Relaxed structures from a DFT study of Bi on Si's site at the 30° Shockley partial in Si (Fd-3m)

They can include metastable forms and reference structures, such as a clean host or a free molecule. Learned potentials proposed many of the starting structures, and made any amorphous part.

The defect in the perfect supercell (BiSi575, charge -1), relaxed in r2SCAN:
576
Lattice="20.0042 -18.8602 0 20.0042 18.8602 0 0 0 15.3993" pbc="T T T"
Si 20.004 -16.503 0
Si 22.227 -15.719 0.002
Si 15.558 -13.357 0
Si 22.224 -13.362 0.002
Si 17.781 -12.573 0.001
Si 24.446 -12.578 0.003
Si 11.113 -10.215 -0.001
Si 17.78 -10.216 0.001
Si 24.442 -10.221 0.004
Si 13.335 -9.43 0
Si 20.003 -9.432 0.002
Si 26.665 -9.436 0.006
Si 13.336 -7.073 0.001
Si 19.999 -7.074 0.002
Si 26.63 -7.077 0.018
Si 8.892 -6.287 0
Si 15.558 -6.288 0.001
Si 22.221 -6.288 0.002
Si 28.839 -6.281 0.041
Si 8.892 -3.93 0
Si 15.558 -3.931 0.002
Si 22.223 -3.931 0.002
Si 28.883 -3.923 -0.001
Si 35.568 -3.924 0.006
Si 4.447 -3.144 -0.001
Si 11.114 -3.145 0.001
Si 17.781 -3.147 0.002
Si 24.445 -3.143 0.002
Si 31.093 -3.096 0.037
Si 4.446 -0.787 0
Si 11.114 -0.788 0.002
Si 17.782 -0.79 0.002
Si 24.447 -0.786 0
Si 37.789 -0.783 -0.001
Si 31.106 -0.748 0.014
Si 0.003 -0.001 -0.001
Si 6.669 -0.003 0.002
Si 13.337 -0.003 0.002
Si 20.004 -0.003 0.001
Si 26.668 0.002 0
Si 33.34 0.006 0.001
Si 6.667 2.354 0.002
Si 13.338 2.354 0.002
Si 20.005 2.354 0.001
Si 26.67 2.359 -0.001
Si 33.34 2.364 0
Si 8.892 3.138 0.003
Si 15.561 3.136 0.001
Si 22.227 3.142 -0.001
Si 28.891 3.148 -0.001
Si 35.564 3.147 0
Si 8.889 5.493 0.004
Si 15.564 5.492 0.002
Si 22.228 5.499 -0.001
Si 11.114 6.277 0.004
Si 17.785 6.281 0
Si 24.45 6.287 -0.002
Si 31.116 6.288 -0.001
Si 11.109 8.636 0.009
Si 17.789 8.638 0.001
Si 13.351 9.367 0.024
Si 20.009 9.427 -0.002
Si 26.672 9.431 -0.001
Si 26.674 11.788 -0.001
Si 15.621 12.578 0.021
Si 22.229 14.93 -0.001
Si 17.787 15.718 -0.001
Si 13.469 11.691 0.219
Si 18.893 -15.718 1.925
Si 18.892 -13.361 1.926
Si 25.56 -13.362 1.927
Si 14.447 -12.572 1.925
Si 21.114 -12.576 1.927
Si 14.447 -10.216 1.925
Si 21.112 -10.219 1.927
Si 27.777 -10.221 1.929
Si 10.002 -9.43 1.924
Si 16.669 -9.431 1.926
Si 23.332 -9.433 1.929
Si 10.004 -7.073 1.924
Si 16.668 -7.074 1.926
Si 23.318 -7.075 1.934
Si 29.999 -7.081 1.931
Si 12.225 -6.288 1.925
Si 18.89 -6.289 1.927
Si 25.532 -6.286 1.94
Si 5.558 -3.93 1.924
Si 12.226 -3.931 1.926
Si 18.892 -3.932 1.926
Si 25.552 -3.928 1.928
Si 32.233 -3.922 1.929
Si 7.781 -3.145 1.925
Si 14.448 -3.146 1.926
Si 21.113 -3.145 1.927
Si 27.775 -3.14 1.929
Si 34.456 -3.137 1.929
Si 1.114 -0.786 1.925
Si 7.781 -0.788 1.926
Si 14.448 -0.789 1.926
Si 21.114 -0.788 1.926
Si 27.777 -0.781 1.926
Si 34.452 -0.78 1.925
Si 3.337 -0.001 1.925
Si 10.003 -0.005 1.927
Si 16.671 -0.005 1.926
Si 23.335 0 1.926
Si 29.992 0.024 1.938
Si 36.676 0.001 1.924
Si 3.335 2.356 1.926
Si 10.003 2.352 1.928
Si 16.672 2.352 1.926
Si 23.337 2.357 1.924
Si 30 2.375 1.93
Si 36.674 2.358 1.924
Si 5.557 3.14 1.927
Si 12.226 3.137 1.927
Si 18.893 3.14 1.926
Si 25.559 3.145 1.924
Si 32.227 3.148 1.925
Si 12.226 5.493 1.929
Si 18.895 5.497 1.925
Si 25.56 5.502 1.923
Si 32.228 5.504 1.924
Si 7.778 6.282 1.929
Si 14.457 6.258 1.938
Si 21.117 6.285 1.924
Si 27.782 6.289 1.923
Si 14.463 8.61 1.948
Si 21.119 8.642 1.924
Si 27.784 8.646 1.923
Si 9.996 9.422 1.932
Si 16.678 9.423 1.927
Si 23.341 9.43 1.923
Si 16.707 11.783 1.946
Si 23.343 11.787 1.923
Si 18.922 12.573 1.933
Si 25.564 12.573 1.923
Si 18.899 14.931 1.925
Si 21.12 15.716 1.924
Si 32.218 -6.282 1.978
Si 20.004 -16.503 3.85
Si 15.557 -13.359 3.85
Si 11.113 -10.214 3.849
Si 13.335 -9.43 3.85
Si 8.894 -6.287 3.849
Si 28.892 -3.93 3.848
Si 4.448 -3.144 3.85
Si 31.113 -3.14 3.85
Si 31.114 -0.78 3.849
Si 37.787 -0.786 3.848
Si 0.001 -0.001 3.849
Si 33.338 0.002 3.849
Si 20.005 2.354 3.85
Si 26.67 2.36 3.849
Si 33.339 2.36 3.848
Si 22.227 3.142 3.848
Si 35.562 3.143 3.849
Si 22.229 5.499 3.848
Si 24.45 6.287 3.848
Si 31.116 6.289 3.849
Si 24.452 8.644 3.848
Si 20.01 9.427 3.85
Si 26.673 9.432 3.848
Si 26.677 11.789 3.847
Si 22.231 14.931 3.849
Si 17.785 15.717 3.848
Si 22.227 -15.718 3.851
Si 22.226 -13.361 3.851
Si 17.78 -12.575 3.851
Si 24.449 -12.576 3.852
Si 17.779 -10.217 3.851
Si 24.446 -10.218 3.852
Si 20.001 -9.432 3.852
Si 26.668 -9.432 3.853
Si 13.335 -7.073 3.85
Si 19.995 -7.075 3.854
Si 26.664 -7.075 3.853
Si 15.556 -6.288 3.85
Si 22.215 -6.288 3.857
Si 28.888 -6.287 3.853
Si 8.892 -3.93 3.85
Si 15.558 -3.931 3.851
Si 22.223 -3.931 3.852
Si 35.567 -3.93 3.851
Si 11.115 -3.146 3.851
Si 17.781 -3.148 3.851
Si 24.445 -3.143 3.852
Si 4.448 -0.786 3.85
Si 11.115 -0.789 3.852
Si 17.782 -0.792 3.85
Si 24.445 -0.785 3.851
Si 6.67 -0.002 3.851
Si 13.337 -0.005 3.852
Si 20.003 -0.003 3.85
Si 26.667 0.001 3.85
Si 6.669 2.355 3.852
Si 13.338 2.352 3.852
Si 8.892 3.139 3.853
Si 15.564 3.129 3.855
Si 28.889 3.153 3.853
Si 8.891 5.497 3.853
Si 15.568 5.482 3.859
Si 28.892 5.509 3.851
Si 11.114 6.281 3.853
Si 17.786 6.28 3.851
Si 11.114 8.638 3.855
Si 17.789 8.638 3.852
Si 13.337 9.422 3.853
Si 13.343 11.781 3.872
Si 20.023 11.784 3.856
Si 15.565 12.573 3.85
Si 22.24 12.573 3.852
Si 18.893 -15.718 5.774
Si 18.892 -13.361 5.775
Si 25.561 -13.362 5.776
Si 14.446 -12.574 5.774
Si 21.115 -12.575 5.776
Si 14.446 -10.217 5.775
Si 21.113 -10.218 5.777
Si 27.781 -10.218 5.777
Si 10.002 -9.429 5.774
Si 16.668 -9.432 5.775
Si 23.334 -9.431 5.776
Si 10.004 -7.073 5.775
Si 16.664 -7.075 5.776
Si 23.333 -7.074 5.776
Si 30.002 -7.075 5.776
Si 12.225 -6.288 5.775
Si 18.883 -6.289 5.777
Si 25.554 -6.287 5.776
Si 32.222 -6.284 5.773
Si 5.561 -3.93 5.774
Si 12.226 -3.931 5.776
Si 18.89 -3.932 5.777
Si 25.557 -3.929 5.775
Si 32.228 -3.926 5.772
Si 7.782 -3.145 5.775
Si 14.447 -3.147 5.777
Si 21.111 -3.144 5.776
Si 27.779 -3.142 5.774
Si 34.451 -3.142 5.772
Si 1.114 -0.787 5.774
Si 7.782 -0.788 5.776
Si 14.449 -0.79 5.777
Si 21.113 -0.787 5.776
Si 27.78 -0.785 5.773
Si 34.451 -0.784 5.772
Si 3.336 -0.002 5.775
Si 10.004 -0.003 5.776
Si 16.673 -0.011 5.777
Si 23.333 0.001 5.775
Si 30.002 0.004 5.772
Si 36.675 0 5.772
Si 16.676 2.343 5.776
Si 3.335 2.356 5.775
Si 10.004 2.354 5.777
Si 23.336 2.358 5.774
Si 30.003 2.362 5.773
Si 36.674 2.357 5.774
Si 5.558 3.141 5.776
Si 12.226 3.138 5.777
Si 18.895 3.138 5.775
Si 25.558 3.145 5.773
Si 32.227 3.145 5.773
Si 12.227 5.496 5.776
Si 18.898 5.495 5.774
Si 25.56 5.502 5.773
Si 32.227 5.502 5.773
Si 7.779 6.284 5.777
Si 14.45 6.278 5.775
Si 21.119 6.284 5.774
Si 27.78 6.294 5.773
Si 14.451 8.636 5.775
Si 21.121 8.641 5.773
Si 27.783 8.649 5.774
Si 9.999 9.428 5.776
Si 16.673 9.427 5.774
Si 23.343 9.429 5.773
Si 16.678 11.786 5.772
Si 23.353 11.786 5.773
Si 18.901 12.573 5.772
Si 25.571 12.574 5.773
Si 18.897 14.93 5.773
Si 21.12 15.716 5.773
Si 20.005 -16.504 7.699
Si 22.227 -15.718 7.7
Si 15.557 -13.359 7.699
Si 22.226 -13.361 7.7
Si 17.78 -12.574 7.699
Si 24.449 -12.575 7.701
Si 11.113 -10.214 7.699
Si 17.779 -10.217 7.7
Si 24.446 -10.218 7.701
Si 13.335 -9.43 7.7
Si 20.001 -9.432 7.701
Si 26.669 -9.432 7.7
Si 13.335 -7.073 7.701
Si 19.995 -7.075 7.699
Si 26.665 -7.074 7.7
Si 8.893 -6.287 7.7
Si 15.556 -6.288 7.702
Si 22.215 -6.288 7.696
Si 28.888 -6.287 7.698
Si 8.892 -3.93 7.7
Si 15.558 -3.931 7.702
Si 22.223 -3.931 7.7
Si 28.893 -3.929 7.7
Si 35.568 -3.929 7.693
Si 4.449 -3.144 7.699
Si 11.115 -3.146 7.701
Si 17.781 -3.148 7.702
Si 24.445 -3.142 7.698
Si 31.113 -3.139 7.696
Si 4.448 -0.786 7.699
Si 11.114 -0.789 7.701
Si 17.782 -0.792 7.703
Si 24.446 -0.785 7.698
Si 31.115 -0.78 7.696
Si 37.788 -0.786 7.697
Si 0.002 -0.001 7.698
Si 6.67 -0.002 7.7
Si 13.337 -0.004 7.701
Si 20.003 -0.003 7.701
Si 26.668 0.002 7.696
Si 33.338 0.002 7.695
Si 6.669 2.355 7.701
Si 13.338 2.352 7.701
Si 20.006 2.354 7.7
Si 26.67 2.36 7.697
Si 33.339 2.36 7.697
Si 8.892 3.14 7.701
Si 15.563 3.129 7.697
Si 22.227 3.142 7.699
Si 35.562 3.143 7.698
Si 28.889 3.153 7.693
Si 8.891 5.497 7.701
Si 15.568 5.483 7.692
Si 22.229 5.499 7.699
Si 28.892 5.509 7.696
Si 11.114 6.281 7.7
Si 17.786 6.281 7.698
Si 24.45 6.287 7.699
Si 31.116 6.289 7.698
Si 11.114 8.638 7.697
Si 17.789 8.638 7.695
Si 24.452 8.644 7.699
Si 13.337 9.422 7.697
Si 20.011 9.427 7.696
Si 26.673 9.433 7.699
Si 13.343 11.781 7.675
Si 20.024 11.785 7.689
Si 26.676 11.789 7.7
Si 15.565 12.574 7.695
Si 22.24 12.573 7.694
Si 22.231 14.931 7.697
Si 17.785 15.717 7.696
Si 18.893 -15.718 9.623
Si 18.892 -13.361 9.624
Si 25.56 -13.362 9.626
Si 14.447 -12.572 9.623
Si 21.114 -12.576 9.625
Si 14.447 -10.215 9.624
Si 21.112 -10.219 9.625
Si 27.778 -10.221 9.624
Si 10.003 -9.43 9.624
Si 16.669 -9.431 9.625
Si 23.332 -9.432 9.624
Si 10.004 -7.073 9.625
Si 16.668 -7.074 9.626
Si 23.318 -7.075 9.62
Si 30 -7.081 9.619
Si 12.225 -6.288 9.626
Si 18.89 -6.289 9.626
Si 25.532 -6.285 9.611
Si 32.219 -6.281 9.57
Si 5.559 -3.93 9.624
Si 12.226 -3.931 9.626
Si 18.892 -3.932 9.626
Si 25.553 -3.927 9.623
Si 32.233 -3.922 9.617
Si 7.781 -3.145 9.625
Si 14.448 -3.146 9.626
Si 21.113 -3.145 9.625
Si 27.776 -3.139 9.62
Si 34.456 -3.137 9.616
Si 1.115 -0.786 9.623
Si 7.781 -0.788 9.625
Si 14.448 -0.789 9.627
Si 21.114 -0.788 9.625
Si 27.777 -0.78 9.621
Si 34.453 -0.78 9.62
Si 3.337 -0.001 9.624
Si 10.003 -0.005 9.626
Si 16.671 -0.005 9.626
Si 23.336 0 9.624
Si 29.994 0.024 9.608
Si 36.676 0.001 9.621
Si 3.335 2.356 9.625
Si 10.003 2.353 9.626
Si 16.672 2.352 9.626
Si 23.337 2.357 9.624
Si 30 2.375 9.616
Si 36.674 2.358 9.623
Si 5.558 3.14 9.626
Si 12.226 3.137 9.626
Si 18.894 3.14 9.625
Si 25.559 3.144 9.623
Si 32.227 3.148 9.621
Si 12.226 5.494 9.623
Si 18.895 5.497 9.624
Si 25.56 5.501 9.623
Si 32.228 5.504 9.623
Si 7.778 6.282 9.626
Si 14.457 6.258 9.615
Si 21.117 6.285 9.624
Si 27.782 6.289 9.623
Si 14.464 8.61 9.602
Si 21.119 8.642 9.622
Si 27.784 8.646 9.624
Si 9.997 9.422 9.619
Si 16.678 9.423 9.621
Si 23.341 9.43 9.623
Si 16.707 11.782 9.6
Si 23.343 11.787 9.623
Si 18.922 12.573 9.611
Si 25.565 12.574 9.624
Si 18.899 14.931 9.619
Si 21.121 15.717 9.622
Si 13.471 11.694 11.327
Si 20.004 -16.503 11.548
Si 22.227 -15.719 11.549
Si 15.558 -13.357 11.548
Si 17.781 -12.573 11.549
Si 11.113 -10.215 11.549
Si 24.443 -10.22 11.549
Si 13.335 -9.43 11.55
Si 26.665 -9.436 11.548
Si 26.631 -7.077 11.534
Si 8.892 -6.287 11.549
Si 28.84 -6.281 11.51
Si 28.884 -3.923 11.549
Si 35.568 -3.924 11.539
Si 4.446 -3.144 11.549
Si 24.445 -3.143 11.549
Si 31.092 -3.096 11.507
Si 4.446 -0.787 11.549
Si 24.447 -0.786 11.549
Si 37.79 -0.783 11.545
Si 31.106 -0.747 11.531
Si 0.003 0 11.547
Si 6.669 -0.003 11.55
Si 26.668 0.002 11.547
Si 33.341 0.007 11.543
Si 20.005 2.354 11.55
Si 26.67 2.36 11.548
Si 33.34 2.364 11.546
Si 22.227 3.142 11.549
Si 28.891 3.149 11.547
Si 35.564 3.147 11.547
Si 15.564 5.492 11.55
Si 22.228 5.499 11.548
Si 28.893 5.505 11.548
Si 17.785 6.281 11.549
Si 24.45 6.287 11.548
Si 31.116 6.288 11.548
Si 11.109 8.636 11.542
Si 17.789 8.638 11.546
Si 24.451 8.644 11.548
Si 13.352 9.369 11.526
Si 20.009 9.428 11.548
Si 26.672 9.431 11.548
Si 20.013 11.785 11.546
Si 26.675 11.788 11.549
Si 15.622 12.579 11.524
Si 22.233 12.573 11.548
Si 22.229 14.93 11.548
Si 17.788 15.718 11.545
Si 22.224 -13.362 11.55
Si 24.447 -12.578 11.55
Si 17.78 -10.216 11.55
Si 20.003 -9.431 11.551
Si 13.336 -7.073 11.551
Si 19.999 -7.074 11.551
Si 15.558 -6.288 11.551
Si 22.22 -6.288 11.55
Si 8.891 -3.93 11.55
Si 15.558 -3.931 11.551
Si 22.223 -3.931 11.55
Si 11.114 -3.145 11.551
Si 17.781 -3.147 11.551
Si 11.114 -0.788 11.551
Si 17.782 -0.79 11.551
Si 13.337 -0.003 11.552
Si 20.004 -0.003 11.55
Si 6.668 2.354 11.551
Si 13.337 2.354 11.552
Si 8.891 3.138 11.551
Si 15.561 3.136 11.551
Si 8.888 5.494 11.55
Si 11.114 6.279 11.55
Si 18.9 -15.71 13.474
Si 18.895 -13.355 13.474
Si 25.549 -13.375 13.476
Si 14.447 -12.573 13.474
Si 21.117 -12.572 13.476
Si 14.447 -10.216 13.474
Si 21.115 -10.216 13.476
Si 27.754 -10.249 13.476
Si 10.002 -9.43 13.474
Si 16.669 -9.431 13.475
Si 23.336 -9.431 13.476
Si 29.74 -7.165 13.476
Si 10.003 -7.073 13.474
Si 16.668 -7.074 13.476
Si 23.33 -7.073 13.476
Si 12.225 -6.288 13.475
Si 18.889 -6.289 13.476
Si 25.549 -6.285 13.476
Bi 32.225 -6.287 13.473
Si 5.559 -3.93 13.474
Si 12.226 -3.931 13.475
Si 18.892 -3.932 13.476
Si 25.552 -3.928 13.475
Si 32.227 -3.652 13.472
Si 7.781 -3.145 13.475
Si 14.448 -3.146 13.476
Si 21.113 -3.145 13.476
Si 27.772 -3.137 13.474
Si 34.496 -3.098 13.472
Si 1.111 -0.789 13.473
Si 7.781 -0.788 13.475
Si 14.449 -0.789 13.476
Si 21.114 -0.787 13.475
Si 27.777 -0.779 13.473
Si 34.471 -0.749 13.472
Si 3.333 -0.006 13.474
Si 10.003 -0.003 13.476
Si 16.671 -0.006 13.476
Si 23.336 0 13.474
Si 29.999 0.009 13.473
Si 36.694 0.02 13.472
Si 3.33 2.35 13.475
Si 10.003 2.354 13.476
Si 16.672 2.351 13.476
Si 23.337 2.357 13.474
Si 30.002 2.365 13.473
Si 36.682 2.372 13.473
Si 5.552 3.132 13.476
Si 12.226 3.139 13.477
Si 18.894 3.139 13.475
Si 25.559 3.144 13.473
Si 32.228 3.145 13.473
Si 12.226 5.498 13.476
Si 18.895 5.497 13.474
Si 25.56 5.502 13.473
Si 32.228 5.502 13.473
Si 7.765 6.259 13.477
Si 14.451 6.277 13.476
Si 21.117 6.285 13.473
Si 27.782 6.29 13.473
Si 14.458 8.635 13.474
Si 21.119 8.643 13.473
Si 27.783 8.646 13.473
Si 9.972 9.371 13.476
Si 16.68 9.422 13.473
Si 23.341 9.43 13.472
Si 16.682 11.779 13.472
Si 23.343 11.787 13.472
Si 18.902 12.571 13.472
Si 25.565 12.573 13.473
Si 18.893 14.929 13.472
Si 21.118 15.714 13.473
Si 28.893 5.505 15.397
Si 24.451 8.644 15.398
Si 20.014 11.785 15.398
Si 22.233 12.573 15.397
